Relaxed structures from a DFT study of the etch step (*Si)SiF3 + H(g) → *Si• + SiHF3(g) (H• breaking the last Si-Si back bond; once the site has reacted with 2 F2) on Si(100)-(2×1), with one F on each dimer atom

They can include metastable forms and reference structures, such as a clean host or a free molecule. Learned potentials proposed many of the starting structures, and made any amorphous part.

A molecule (3 F, 1 H and 1 Si atoms), relaxed in r2SCAN+rVV10:
5
pbc="F F F"
Si -0.016 0.017 0.034
F 0.91 1.031 -0.728
F 0.842 -1.242 0.412
F -1.153 -0.44 -0.947
H -0.582 0.633 1.229
